Relaxed structures from a DFT study of these cases:
- a 2-atom Ag cluster on bare wurtzite ZnO(10-10)
- a single Ag adatom on bare wurtzite ZnO(10-10)
- a 3-atom Ag cluster on bare wurtzite ZnO(10-10)
- a 4-atom Ag cluster on bare wurtzite ZnO(10-10)
- a 5-atom Ag cluster on bare wurtzite ZnO(10-10)
- a 6-atom Ag cluster on bare wurtzite ZnO(10-10)

They can include metastable forms and reference structures, such as a clean host or a free molecule. Learned potentials proposed many of the starting structures, and made any amorphous part.

A slab (Ag4O64Zn64), relaxed in PBEsol with the first 64 atoms held:
132
Lattice="12.9027 0 0 0 10.3924 0 0 0 27.8" pbc="T T F"
O 1.607 1.972 2
O 4.833 1.972 2
O 8.059 1.972 2
O 11.284 1.972 2
O 1.607 7.168 2
O 4.833 7.168 2
O 8.059 7.168 2
O 11.284 7.168 2
Zn 1.607 0.163 2.344
Zn 4.833 0.163 2.344
Zn 8.059 0.163 2.344
Zn 11.284 0.163 2.344
Zn 1.607 5.359 2.344
Zn 4.833 5.359 2.344
Zn 8.059 5.359 2.344
Zn 11.284 5.359 2.344
Zn 3.22 2.578 2.815
Zn 6.446 2.578 2.815
Zn 9.671 2.578 2.815
Zn 12.897 2.578 2.815
Zn 3.22 7.774 2.815
Zn 6.446 7.774 2.815
Zn 9.671 7.774 2.815
Zn 12.897 7.774 2.815
O 3.22 4.541 2.964
O 6.446 4.541 2.964
O 9.671 4.541 2.964
O 12.897 4.541 2.964
O 3.22 9.737 2.964
O 6.446 9.737 2.964
O 9.671 9.737 2.964
O 12.897 9.737 2.964
O 3.22 1.941 4.765
O 6.446 1.941 4.765
O 9.671 1.941 4.765
O 12.897 1.941 4.765
O 3.22 7.137 4.765
O 6.446 7.137 4.765
O 9.671 7.137 4.765
O 12.897 7.137 4.765
Zn 3.22 5.179 4.878
Zn 6.446 5.179 4.878
Zn 9.671 5.179 4.878
Zn 12.897 5.179 4.878
Zn 3.22 10.376 4.878
Zn 6.446 10.376 4.878
Zn 9.671 10.376 4.878
Zn 12.897 10.376 4.878
Zn 1.607 2.556 5.675
Zn 4.833 2.556 5.675
Zn 8.059 2.556 5.675
Zn 11.284 2.556 5.675
Zn 1.607 7.752 5.675
Zn 4.833 7.752 5.675
Zn 8.059 7.752 5.675
Zn 11.284 7.752 5.675
O 1.607 4.53 5.758
O 4.833 4.53 5.758
O 8.059 4.53 5.758
O 11.284 4.53 5.758
O 1.607 9.726 5.758
O 4.833 9.726 5.758
O 8.059 9.726 5.758
O 11.284 9.726 5.758
O 11.276 7.122 7.548
O 1.615 1.941 7.564
O 4.829 1.933 7.567
O 8.052 1.928 7.56
O 11.283 1.936 7.565
Zn 1.6 5.166 7.645
Zn 4.838 5.159 7.648
Zn 8.066 5.164 7.648
Zn 11.275 5.157 7.64
O 1.596 7.138 7.57
O 4.836 7.136 7.573
O 8.081 7.136 7.574
Zn 4.838 10.348 7.644
Zn 8.052 10.341 7.647
Zn 11.27 10.35 7.635
Zn 1.623 10.359 7.627
Zn 12.899 2.587 8.437
Zn 3.222 2.597 8.451
Zn 6.446 2.582 8.451
Zn 9.663 2.571 8.45
Zn 3.213 7.77 8.454
Zn 6.465 7.772 8.459
Zn 9.707 7.77 8.515
Zn 12.86 7.764 8.478
O 0.006 9.732 8.508
O 9.666 9.735 8.547
O 6.451 4.542 8.567
O 9.676 4.532 8.579
O 12.888 4.543 8.572
O 3.216 4.555 8.569
O 3.218 9.737 8.571
O 6.439 9.735 8.573
O 0.028 1.906 10.346
O 3.213 1.948 10.376
O 6.44 1.934 10.371
O 9.643 1.894 10.355
O 6.458 7.136 10.381
O 3.216 7.158 10.389
O 9.735 7.153 10.402
O 12.841 7.163 10.36
Zn 12.859 10.32 10.4
Zn 3.213 5.186 10.523
Zn 6.457 5.174 10.525
Zn 9.676 5.199 10.507
Zn 12.874 5.208 10.496
Zn 9.665 10.301 10.505
Zn 3.261 10.382 10.483
Zn 6.452 10.359 10.531
Zn 11.282 2.626 10.965
Zn 1.6 2.793 10.969
Zn 4.836 2.782 10.964
Zn 8.06 2.768 10.965
Zn 1.559 7.891 10.992
Zn 8.104 7.93 10.997
Zn 4.851 7.968 10.978
O 1.583 4.595 11.341
O 4.83 4.585 11.339
O 1.615 9.756 11.311
O 11.298 9.76 11.292
O 11.281 4.448 11.355
O 8.075 4.568 11.35
O 8.05 9.744 11.354
O 4.829 9.772 11.366
Zn 11.291 7.868 11.524
Ag 11.349 5.882 13.07
Ag 0.866 9.981 13.319
Ag 11.882 8.223 14.067
Ag 12.772 10.177 15.674

A slab (Ag4O64Zn64), relaxed in rev-vdW-DF2 with the first 64 atoms held:
132
Lattice="12.9027 0 0 0 10.3924 0 0 0 27.8" pbc="T T F"
O 1.607 1.972 2
O 4.833 1.972 2
O 8.059 1.972 2
O 11.284 1.972 2
O 1.607 7.168 2
O 4.833 7.168 2
O 8.059 7.168 2
O 11.284 7.168 2
Zn 1.607 0.163 2.344
Zn 4.833 0.163 2.344
Zn 8.059 0.163 2.344
Zn 11.284 0.163 2.344
Zn 1.607 5.359 2.344
Zn 4.833 5.359 2.344
Zn 8.059 5.359 2.344
Zn 11.284 5.359 2.344
Zn 3.22 2.578 2.815
Zn 6.446 2.578 2.815
Zn 9.671 2.578 2.815
Zn 12.897 2.578 2.815
Zn 3.22 7.774 2.815
Zn 6.446 7.774 2.815
Zn 9.671 7.774 2.815
Zn 12.897 7.774 2.815
O 3.22 4.541 2.964
O 6.446 4.541 2.964
O 9.671 4.541 2.964
O 12.897 4.541 2.964
O 3.22 9.737 2.964
O 6.446 9.737 2.964
O 9.671 9.737 2.964
O 12.897 9.737 2.964
O 3.22 1.941 4.765
O 6.446 1.941 4.765
O 9.671 1.941 4.765
O 12.897 1.941 4.765
O 3.22 7.137 4.765
O 6.446 7.137 4.765
O 9.671 7.137 4.765
O 12.897 7.137 4.765
Zn 3.22 5.179 4.878
Zn 6.446 5.179 4.878
Zn 9.671 5.179 4.878
Zn 12.897 5.179 4.878
Zn 3.22 10.376 4.878
Zn 6.446 10.376 4.878
Zn 9.671 10.376 4.878
Zn 12.897 10.376 4.878
Zn 1.607 2.556 5.675
Zn 4.833 2.556 5.675
Zn 8.059 2.556 5.675
Zn 11.284 2.556 5.675
Zn 1.607 7.752 5.675
Zn 4.833 7.752 5.675
Zn 8.059 7.752 5.675
Zn 11.284 7.752 5.675
O 1.607 4.53 5.758
O 4.833 4.53 5.758
O 8.059 4.53 5.758
O 11.284 4.53 5.758
O 1.607 9.726 5.758
O 4.833 9.726 5.758
O 8.059 9.726 5.758
O 11.284 9.726 5.758
O 1.616 1.942 7.585
O 4.829 1.936 7.59
O 8.052 1.93 7.582
O 11.283 1.937 7.586
O 1.597 7.138 7.592
O 4.837 7.137 7.595
O 8.081 7.139 7.598
O 11.275 7.123 7.57
Zn 1.625 10.348 7.649
Zn 4.838 5.15 7.674
Zn 11.275 5.146 7.664
Zn 1.602 5.156 7.669
Zn 8.064 5.156 7.673
Zn 4.84 10.339 7.669
Zn 8.052 10.331 7.672
Zn 11.267 10.34 7.656
Zn 3.222 2.583 8.512
Zn 6.447 2.568 8.512
Zn 9.663 2.557 8.509
Zn 12.899 2.573 8.495
Zn 12.86 7.745 8.538
Zn 3.213 7.757 8.512
Zn 6.464 7.76 8.52
O 6.45 4.542 8.629
O 9.674 4.532 8.633
O 12.889 4.542 8.625
O 3.217 4.554 8.63
Zn 9.706 7.755 8.576
O 0.005 9.726 8.554
O 3.22 9.737 8.627
O 6.439 9.736 8.635
O 9.666 9.733 8.607
O 0.029 1.902 10.418
O 6.441 1.932 10.448
O 9.644 1.893 10.428
O 12.834 7.159 10.443
O 3.212 1.945 10.453
O 6.459 7.135 10.459
O 9.741 7.149 10.483
O 3.217 7.153 10.463
Zn 12.86 10.304 10.457
Zn 3.212 5.171 10.603
Zn 6.458 5.161 10.605
Zn 9.679 5.183 10.578
Zn 12.871 5.192 10.566
Zn 6.454 10.345 10.613
Zn 9.666 10.288 10.582
Zn 3.258 10.366 10.559
Zn 11.284 2.597 11.113
Zn 8.062 2.743 11.116
Zn 1.597 2.767 11.122
Zn 4.835 2.754 11.118
Zn 1.557 7.867 11.126
Zn 4.849 7.943 11.13
Zn 8.107 7.904 11.146
O 1.607 9.748 11.414
O 11.306 9.77 11.404
O 11.281 4.441 11.465
O 1.578 4.591 11.458
O 4.83 4.577 11.459
O 8.079 4.565 11.467
O 8.053 9.738 11.475
O 4.825 9.768 11.483
Zn 11.29 7.865 11.643
Ag 11.345 5.876 13.235
Ag 0.88 10.081 13.45
Ag 11.866 8.276 14.214
Ag 12.704 10.345 15.801

A slab (Ag5O64Zn64), relaxed in r2SCAN+rVV10 with the first 64 atoms held:
133
Lattice="12.9027 0 0 0 10.3924 0 0 0 27.8" pbc="T T F"
O 1.607 1.972 2
O 4.833 1.972 2
O 8.059 1.972 2
O 11.284 1.972 2
O 1.607 7.168 2
O 4.833 7.168 2
O 8.059 7.168 2
O 11.284 7.168 2
Zn 1.607 0.163 2.344
Zn 4.833 0.163 2.344
Zn 8.059 0.163 2.344
Zn 11.284 0.163 2.344
Zn 1.607 5.359 2.344
Zn 4.833 5.359 2.344
Zn 8.059 5.359 2.344
Zn 11.284 5.359 2.344
Zn 3.22 2.578 2.815
Zn 6.446 2.578 2.815
Zn 9.671 2.578 2.815
Zn 12.897 2.578 2.815
Zn 3.22 7.774 2.815
Zn 6.446 7.774 2.815
Zn 9.671 7.774 2.815
Zn 12.897 7.774 2.815
O 3.22 4.541 2.964
O 6.446 4.541 2.964
O 9.671 4.541 2.964
O 12.897 4.541 2.964
O 3.22 9.737 2.964
O 6.446 9.737 2.964
O 9.671 9.737 2.964
O 12.897 9.737 2.964
O 3.22 1.941 4.765
O 6.446 1.941 4.765
O 9.671 1.941 4.765
O 12.897 1.941 4.765
O 3.22 7.137 4.765
O 6.446 7.137 4.765
O 9.671 7.137 4.765
O 12.897 7.137 4.765
Zn 3.22 5.179 4.878
Zn 6.446 5.179 4.878
Zn 9.671 5.179 4.878
Zn 12.897 5.179 4.878
Zn 3.22 10.376 4.878
Zn 6.446 10.376 4.878
Zn 9.671 10.376 4.878
Zn 12.897 10.376 4.878
Zn 1.607 2.556 5.675
Zn 4.833 2.556 5.675
Zn 8.059 2.556 5.675
Zn 11.284 2.556 5.675
Zn 1.607 7.752 5.675
Zn 4.833 7.752 5.675
Zn 8.059 7.752 5.675
Zn 11.284 7.752 5.675
O 1.607 4.53 5.758
O 4.833 4.53 5.758
O 8.059 4.53 5.758
O 11.284 4.53 5.758
O 1.607 9.726 5.758
O 4.833 9.726 5.758
O 8.059 9.726 5.758
O 11.284 9.726 5.758
O 1.608 7.131 7.543
O 1.607 1.946 7.566
O 4.84 1.936 7.57
O 8.059 1.923 7.569
O 11.277 1.937 7.57
Zn 1.608 5.166 7.623
Zn 4.843 5.155 7.63
Zn 8.06 5.161 7.641
Zn 11.275 5.156 7.629
O 4.853 7.123 7.551
O 8.059 7.135 7.587
O 11.265 7.124 7.55
Zn 1.608 10.368 7.614
Zn 4.851 10.353 7.633
Zn 11.265 10.354 7.632
Zn 8.058 10.332 7.652
Zn 3.225 2.562 8.441
Zn 12.892 2.564 8.44
Zn 3.234 7.81 8.382
Zn 12.884 7.81 8.381
Zn 6.454 2.568 8.455
Zn 9.663 2.57 8.456
Zn 6.436 7.775 8.48
Zn 9.681 7.775 8.481
O 3.219 4.524 8.558
O 6.443 4.535 8.587
O 9.676 4.537 8.589
O 12.899 4.525 8.557
O 6.439 9.738 8.59
O 9.677 9.738 8.589
O 0 9.77 8.55
O 3.214 9.77 8.554
O 3.232 7.155 10.235
O 12.884 7.155 10.233
O 6.443 1.924 10.386
O 9.675 1.929 10.387
O 0.015 1.962 10.389
O 3.199 1.957 10.39
Zn 3.235 5.208 10.413
Zn 12.884 5.209 10.412
O 6.417 7.15 10.404
O 9.703 7.151 10.405
Zn 6.468 5.187 10.494
Zn 9.654 5.187 10.497
Zn 6.421 10.332 10.539
Zn 9.692 10.338 10.536
Zn 0.007 10.37 10.454
Zn 3.205 10.365 10.46
Zn 4.837 2.72 11.001
Zn 8.057 2.748 10.995
Zn 11.28 2.724 11.005
Zn 1.608 2.801 11.004
Zn 1.608 7.87 10.985
Zn 8.06 7.941 10.999
Zn 4.801 7.886 11.201
Zn 11.317 7.895 11.197
O 8.058 9.758 11.347
O 1.608 4.634 11.383
O 4.824 4.557 11.387
O 8.06 4.563 11.365
O 11.298 4.561 11.396
O 1.603 9.742 11.399
O 4.777 9.77 11.385
O 11.336 9.778 11.379
Ag 4.341 6.056 13.035
Ag 11.788 6.073 13.032
Ag 1.615 6.218 13.143
Ag 0.097 8.484 13.197
Ag 3.138 8.469 13.213

A slab (Ag5O64Zn64), relaxed in r2SCAN+rVV10 with the first 64 atoms held:
133
Lattice="12.9027 0 0 0 10.3924 0 0 0 27.8" pbc="T T F"
O 1.607 1.972 2
O 4.833 1.972 2
O 8.059 1.972 2
O 11.284 1.972 2
O 1.607 7.168 2
O 4.833 7.168 2
O 8.059 7.168 2
O 11.284 7.168 2
Zn 1.607 0.163 2.344
Zn 4.833 0.163 2.344
Zn 8.059 0.163 2.344
Zn 11.284 0.163 2.344
Zn 1.607 5.359 2.344
Zn 4.833 5.359 2.344
Zn 8.059 5.359 2.344
Zn 11.284 5.359 2.344
Zn 3.22 2.578 2.815
Zn 6.446 2.578 2.815
Zn 9.671 2.578 2.815
Zn 12.897 2.578 2.815
Zn 3.22 7.774 2.815
Zn 6.446 7.774 2.815
Zn 9.671 7.774 2.815
Zn 12.897 7.774 2.815
O 3.22 4.541 2.964
O 6.446 4.541 2.964
O 9.671 4.541 2.964
O 12.897 4.541 2.964
O 3.22 9.737 2.964
O 6.446 9.737 2.964
O 9.671 9.737 2.964
O 12.897 9.737 2.964
O 3.22 1.941 4.765
O 6.446 1.941 4.765
O 9.671 1.941 4.765
O 12.897 1.941 4.765
O 3.22 7.137 4.765
O 6.446 7.137 4.765
O 9.671 7.137 4.765
O 12.897 7.137 4.765
Zn 3.22 5.179 4.878
Zn 6.446 5.179 4.878
Zn 9.671 5.179 4.878
Zn 12.897 5.179 4.878
Zn 3.22 10.376 4.878
Zn 6.446 10.376 4.878
Zn 9.671 10.376 4.878
Zn 12.897 10.376 4.878
Zn 1.607 2.556 5.675
Zn 4.833 2.556 5.675
Zn 8.059 2.556 5.675
Zn 11.284 2.556 5.675
Zn 1.607 7.752 5.675
Zn 4.833 7.752 5.675
Zn 8.059 7.752 5.675
Zn 11.284 7.752 5.675
O 1.607 4.53 5.758
O 4.833 4.53 5.758
O 8.059 4.53 5.758
O 11.284 4.53 5.758
O 1.607 9.726 5.758
O 4.833 9.726 5.758
O 8.059 9.726 5.758
O 11.284 9.726 5.758
O 1.604 1.934 7.554
O 4.843 1.93 7.563
O 8.05 1.929 7.561
O 11.29 1.934 7.553
Zn 4.847 5.15 7.639
Zn 1.607 5.16 7.63
Zn 8.043 5.151 7.637
Zn 11.285 5.16 7.629
O 1.606 7.133 7.568
O 4.838 7.127 7.568
O 8.053 7.127 7.567
O 11.287 7.133 7.568
Zn 4.838 10.35 7.64
Zn 1.606 10.358 7.626
Zn 8.051 10.35 7.638
Zn 11.287 10.358 7.624
Zn 3.221 2.592 8.417
Zn 9.672 2.593 8.414
Zn 12.898 2.614 8.419
Zn 3.224 7.766 8.44
Zn 9.667 7.765 8.438
Zn 6.447 2.57 8.47
Zn 6.446 7.777 8.452
Zn 12.898 7.754 8.452
O 6.446 4.534 8.587
O 3.218 4.553 8.557
O 9.673 4.554 8.552
O 12.897 4.572 8.583
O 3.209 9.727 8.563
O 6.446 9.738 8.586
O 9.682 9.726 8.555
O 12.897 9.721 8.57
O 3.234 1.944 10.302
O 9.664 1.942 10.296
O 12.896 1.965 10.296
Zn 12.894 0.007 10.424
O 6.45 1.947 10.401
O 3.214 7.145 10.377
O 6.447 7.12 10.374
O 9.672 7.145 10.374
O 12.898 7.151 10.406
Zn 9.635 10.381 10.442
Zn 3.235 5.168 10.472
Zn 6.449 5.15 10.534
Zn 9.655 5.168 10.466
Zn 12.896 5.16 10.506
Zn 3.254 10.383 10.454
Zn 6.446 10.376 10.532
Zn 8.082 2.746 11.022
Zn 4.819 2.753 11.013
Zn 11.273 7.945 11.001
Zn 1.617 7.952 11.004
Zn 4.843 7.951 10.984
Zn 8.047 7.954 10.987
Zn 1.616 2.658 11.088
Zn 11.279 2.666 11.089
O 1.62 4.576 11.361
O 4.818 4.57 11.364
O 8.078 4.565 11.368
O 11.267 4.58 11.358
O 1.599 9.792 11.392
O 4.819 9.761 11.352
O 8.075 9.764 11.354
O 11.286 9.785 11.385
Ag 1.582 0.873 13.076
Ag 11.19 0.864 13.062
Ag 1.849 3.527 13.482
Ag 10.869 3.507 13.473
Ag 12.821 2.188 14.748

A slab (Ag5O64Zn64), relaxed in r2SCAN+rVV10 with the first 64 atoms held:
133
Lattice="12.9027 0 0 0 10.3924 0 0 0 27.8" pbc="T T F"
O 1.607 1.972 2
O 4.833 1.972 2
O 8.059 1.972 2
O 11.284 1.972 2
O 1.607 7.168 2
O 4.833 7.168 2
O 8.059 7.168 2
O 11.284 7.168 2
Zn 1.607 0.163 2.344
Zn 4.833 0.163 2.344
Zn 8.059 0.163 2.344
Zn 11.284 0.163 2.344
Zn 1.607 5.359 2.344
Zn 4.833 5.359 2.344
Zn 8.059 5.359 2.344
Zn 11.284 5.359 2.344
Zn 3.22 2.578 2.815
Zn 6.446 2.578 2.815
Zn 9.671 2.578 2.815
Zn 12.897 2.578 2.815
Zn 3.22 7.774 2.815
Zn 6.446 7.774 2.815
Zn 9.671 7.774 2.815
Zn 12.897 7.774 2.815
O 3.22 4.541 2.964
O 6.446 4.541 2.964
O 9.671 4.541 2.964
O 12.897 4.541 2.964
O 3.22 9.737 2.964
O 6.446 9.737 2.964
O 9.671 9.737 2.964
O 12.897 9.737 2.964
O 3.22 1.941 4.765
O 6.446 1.941 4.765
O 9.671 1.941 4.765
O 12.897 1.941 4.765
O 3.22 7.137 4.765
O 6.446 7.137 4.765
O 9.671 7.137 4.765
O 12.897 7.137 4.765
Zn 3.22 5.179 4.878
Zn 6.446 5.179 4.878
Zn 9.671 5.179 4.878
Zn 12.897 5.179 4.878
Zn 3.22 10.376 4.878
Zn 6.446 10.376 4.878
Zn 9.671 10.376 4.878
Zn 12.897 10.376 4.878
Zn 1.607 2.556 5.675
Zn 4.833 2.556 5.675
Zn 8.059 2.556 5.675
Zn 11.284 2.556 5.675
Zn 1.607 7.752 5.675
Zn 4.833 7.752 5.675
Zn 8.059 7.752 5.675
Zn 11.284 7.752 5.675
O 1.607 4.53 5.758
O 4.833 4.53 5.758
O 8.059 4.53 5.758
O 11.284 4.53 5.758
O 1.607 9.726 5.758
O 4.833 9.726 5.758
O 8.059 9.726 5.758
O 11.284 9.726 5.758
O 11.285 7.13 7.542
O 1.614 1.937 7.57
O 4.833 1.924 7.57
O 8.052 1.938 7.57
O 11.284 1.947 7.567
Zn 1.616 5.157 7.631
Zn 4.834 5.16 7.641
Zn 8.05 5.157 7.631
Zn 11.285 5.165 7.624
O 1.625 7.125 7.552
O 4.833 7.135 7.586
O 8.041 7.125 7.552
Zn 1.625 10.353 7.634
Zn 8.04 10.354 7.633
Zn 11.285 10.369 7.614
Zn 4.832 10.333 7.653
Zn -0.001 2.562 8.443
Zn 9.666 2.563 8.443
Zn 0.006 7.811 8.387
Zn 9.661 7.811 8.386
Zn 3.228 2.569 8.455
Zn 6.439 2.57 8.456
Zn 3.21 7.775 8.48
Zn 6.455 7.775 8.48
O 3.217 4.536 8.588
O 6.45 4.537 8.589
O 9.673 4.525 8.561
O 12.896 4.524 8.561
O 3.214 9.738 8.592
O 6.452 9.738 8.591
O 9.677 9.772 8.553
O 12.891 9.771 8.555
O 0 7.158 10.24
O 9.665 7.158 10.238
O 3.213 1.927 10.386
O 6.454 1.931 10.387
O 9.689 1.962 10.392
O 12.877 1.958 10.392
Zn 0.002 5.212 10.418
Zn 9.665 5.213 10.417
O 3.197 7.15 10.402
O 6.469 7.15 10.402
Zn 3.245 5.187 10.497
Zn 6.424 5.188 10.499
Zn 3.192 10.336 10.54
Zn 6.472 10.339 10.539
Zn 9.684 10.369 10.459
Zn 12.882 10.365 10.464
Zn 1.61 2.729 11
Zn 4.832 2.739 10.998
Zn 8.056 2.733 11.004
Zn 11.284 2.798 11.008
Zn 11.284 7.877 11.01
Zn 4.833 7.953 10.999
Zn 1.575 7.88 11.195
Zn 8.09 7.885 11.192
O 4.832 9.769 11.348
O 1.597 4.564 11.386
O 4.834 4.554 11.366
O 8.072 4.568 11.393
O 11.284 4.631 11.387
O 1.552 9.766 11.386
O 8.112 9.77 11.382
O 11.281 9.752 11.406
Ag 8.56 6.067 13.049
Ag 1.119 6.054 13.052
Ag 11.292 6.24 13.169
Ag 9.741 8.487 13.215
Ag 12.845 8.476 13.228

A slab (Ag5O64Zn64), relaxed in r2SCAN+rVV10 with the first 64 atoms held:
133
Lattice="12.9027 0 0 0 10.3924 0 0 0 27.8" pbc="T T F"
O 1.607 1.972 2
O 4.833 1.972 2
O 8.059 1.972 2
O 11.284 1.972 2
O 1.607 7.168 2
O 4.833 7.168 2
O 8.059 7.168 2
O 11.284 7.168 2
Zn 1.607 0.163 2.344
Zn 4.833 0.163 2.344
Zn 8.059 0.163 2.344
Zn 11.284 0.163 2.344
Zn 1.607 5.359 2.344
Zn 4.833 5.359 2.344
Zn 8.059 5.359 2.344
Zn 11.284 5.359 2.344
Zn 3.22 2.578 2.815
Zn 6.446 2.578 2.815
Zn 9.671 2.578 2.815
Zn 12.897 2.578 2.815
Zn 3.22 7.774 2.815
Zn 6.446 7.774 2.815
Zn 9.671 7.774 2.815
Zn 12.897 7.774 2.815
O 3.22 4.541 2.964
O 6.446 4.541 2.964
O 9.671 4.541 2.964
O 12.897 4.541 2.964
O 3.22 9.737 2.964
O 6.446 9.737 2.964
O 9.671 9.737 2.964
O 12.897 9.737 2.964
O 3.22 1.941 4.765
O 6.446 1.941 4.765
O 9.671 1.941 4.765
O 12.897 1.941 4.765
O 3.22 7.137 4.765
O 6.446 7.137 4.765
O 9.671 7.137 4.765
O 12.897 7.137 4.765
Zn 3.22 5.179 4.878
Zn 6.446 5.179 4.878
Zn 9.671 5.179 4.878
Zn 12.897 5.179 4.878
Zn 3.22 10.376 4.878
Zn 6.446 10.376 4.878
Zn 9.671 10.376 4.878
Zn 12.897 10.376 4.878
Zn 1.607 2.556 5.675
Zn 4.833 2.556 5.675
Zn 8.059 2.556 5.675
Zn 11.284 2.556 5.675
Zn 1.607 7.752 5.675
Zn 4.833 7.752 5.675
Zn 8.059 7.752 5.675
Zn 11.284 7.752 5.675
O 1.607 4.53 5.758
O 4.833 4.53 5.758
O 8.059 4.53 5.758
O 11.284 4.53 5.758
O 1.607 9.726 5.758
O 4.833 9.726 5.758
O 8.059 9.726 5.758
O 11.284 9.726 5.758
O 4.833 1.938 7.543
O 1.591 1.931 7.551
O 8.076 1.93 7.552
O 11.285 1.941 7.586
Zn 1.589 5.157 7.634
Zn 4.833 5.171 7.616
Zn 8.076 5.157 7.634
O 1.6 7.134 7.569
O 4.833 7.142 7.566
O 8.067 7.134 7.569
O 11.285 7.123 7.568
Zn 1.598 10.355 7.63
Zn 4.833 10.365 7.623
Zn 8.069 10.354 7.63
Zn 11.285 10.359 7.641
Zn 11.283 5.139 7.651
Zn 3.209 2.613 8.393
Zn 6.458 2.613 8.393
Zn 3.215 7.762 8.438
Zn 6.451 7.761 8.439
Zn 0.006 2.579 8.483
Zn 9.661 2.58 8.483
O 3.225 4.574 8.549
Zn 9.68 7.767 8.455
Zn 12.889 7.769 8.454
O 9.666 4.543 8.587
O 12.901 4.543 8.585
O 6.441 4.574 8.551
O -0.001 9.735 8.588
O 3.222 9.723 8.556
O 6.445 9.722 8.556
O 9.669 9.734 8.587
O 3.213 1.963 10.246
O 6.452 1.962 10.246
Zn 3.21 0.015 10.413
Zn 6.457 0.014 10.413
O 0.027 1.958 10.403
O 9.643 1.958 10.403
O 9.67 7.125 10.383
O 12.898 7.129 10.382
O 3.238 7.157 10.382
O 6.428 7.154 10.383
Zn 0.013 5.144 10.532
Zn 9.647 5.139 10.536
Zn 3.233 5.17 10.458
Zn 6.431 5.167 10.463
Zn 9.693 10.388 10.498
Zn 12.881 10.389 10.5
Zn 4.833 2.684 11.013
Zn 11.287 2.748 11.001
Zn 1.602 7.918 11.002
Zn 8.064 7.917 10.999
Zn 11.283 7.948 10.996
Zn 4.833 7.985 11
Zn 1.643 2.699 11.215
Zn 8.025 2.69 11.214
O 11.283 4.566 11.344
O 1.654 4.582 11.369
O 4.83 4.558 11.397
O 8.007 4.574 11.376
O 1.622 9.753 11.39
O 4.833 9.819 11.38
O 8.048 9.752 11.383
O 11.287 9.762 11.365
Ag 7.584 0.849 13.045
Ag 2.092 0.863 13.041
Ag 4.84 0.982 13.145
Ag 3.334 3.248 13.256
Ag 6.351 3.239 13.263

A slab (Ag5O64Zn64), relaxed in r2SCAN+rVV10 with the first 64 atoms held:
133
Lattice="12.9027 0 0 0 10.3924 0 0 0 27.8" pbc="T T F"
O 1.607 1.972 2
O 4.833 1.972 2
O 8.059 1.972 2
O 11.284 1.972 2
O 1.607 7.168 2
O 4.833 7.168 2
O 8.059 7.168 2
O 11.284 7.168 2
Zn 1.607 0.163 2.344
Zn 4.833 0.163 2.344
Zn 8.059 0.163 2.344
Zn 11.284 0.163 2.344
Zn 1.607 5.359 2.344
Zn 4.833 5.359 2.344
Zn 8.059 5.359 2.344
Zn 11.284 5.359 2.344
Zn 3.22 2.578 2.815
Zn 6.446 2.578 2.815
Zn 9.671 2.578 2.815
Zn 12.897 2.578 2.815
Zn 3.22 7.774 2.815
Zn 6.446 7.774 2.815
Zn 9.671 7.774 2.815
Zn 12.897 7.774 2.815
O 3.22 4.541 2.964
O 6.446 4.541 2.964
O 9.671 4.541 2.964
O 12.897 4.541 2.964
O 3.22 9.737 2.964
O 6.446 9.737 2.964
O 9.671 9.737 2.964
O 12.897 9.737 2.964
O 3.22 1.941 4.765
O 6.446 1.941 4.765
O 9.671 1.941 4.765
O 12.897 1.941 4.765
O 3.22 7.137 4.765
O 6.446 7.137 4.765
O 9.671 7.137 4.765
O 12.897 7.137 4.765
Zn 3.22 5.179 4.878
Zn 6.446 5.179 4.878
Zn 9.671 5.179 4.878
Zn 12.897 5.179 4.878
Zn 3.22 10.376 4.878
Zn 6.446 10.376 4.878
Zn 9.671 10.376 4.878
Zn 12.897 10.376 4.878
Zn 1.607 2.556 5.675
Zn 4.833 2.556 5.675
Zn 8.059 2.556 5.675
Zn 11.284 2.556 5.675
Zn 1.607 7.752 5.675
Zn 4.833 7.752 5.675
Zn 8.059 7.752 5.675
Zn 11.284 7.752 5.675
O 1.607 4.53 5.758
O 4.833 4.53 5.758
O 8.059 4.53 5.758
O 11.284 4.53 5.758
O 1.607 9.726 5.758
O 4.833 9.726 5.758
O 8.059 9.726 5.758
O 11.284 9.726 5.758
O 11.285 1.928 7.537
O 1.61 1.937 7.563
O 4.834 1.934 7.575
O 8.052 1.938 7.561
Zn 1.624 5.156 7.632
Zn 8.037 5.157 7.63
Zn 11.286 5.171 7.615
O 1.615 7.131 7.569
O 4.834 7.125 7.577
O 8.048 7.132 7.568
O 11.285 7.141 7.569
Zn 4.835 10.349 7.643
Zn 1.617 10.359 7.629
Zn 8.047 10.36 7.628
Zn 11.287 10.355 7.62
Zn 4.833 5.144 7.653
Zn 9.682 2.611 8.404
Zn 12.885 2.61 8.411
Zn 0.001 7.759 8.444
Zn 9.664 7.759 8.44
Zn 3.215 2.585 8.452
Zn 6.452 2.585 8.458
O 9.672 4.573 8.545
Zn 3.223 7.768 8.459
Zn 6.443 7.769 8.462
O 9.668 9.721 8.544
O 3.214 4.547 8.601
O 6.45 4.548 8.603
O 12.895 4.572 8.555
O 3.215 9.734 8.589
O 6.452 9.735 8.593
O 12.901 9.722 8.553
O 9.706 1.97 10.261
O 12.858 1.97 10.273
Zn 9.712 0.015 10.398
Zn 12.858 0.015 10.412
O 3.225 1.948 10.372
O 6.444 1.95 10.378
Zn 9.694 5.171 10.443
O 3.196 7.14 10.398
O 6.473 7.142 10.402
O 12.892 7.147 10.388
O 9.672 7.154 10.384
Zn 3.191 5.16 10.541
Zn 6.477 5.162 10.546
Zn 12.866 5.163 10.46
Zn 3.248 10.377 10.499
Zn 6.423 10.381 10.507
Zn 4.832 2.784 10.993
Zn 4.833 7.926 11.001
Zn 1.595 7.967 11.007
Zn 8.07 7.978 11.01
Zn 11.283 7.977 10.997
Zn 1.591 2.654 11.087
Zn 8.079 2.659 11.092
Zn 11.282 2.668 11.191
O 1.553 4.549 11.391
O 4.833 4.595 11.357
O 8.116 4.55 11.391
O 11.274 4.572 11.398
O 4.834 9.743 11.364
O 1.583 9.803 11.392
O 8.091 9.814 11.399
O 11.282 9.798 11.365
Ag 0.923 0.849 13.006
Ag 8.846 0.861 12.989
Ag 0.368 3.482 13.214
Ag 9.428 3.498 13.161
Ag 11.337 1.686 13.709
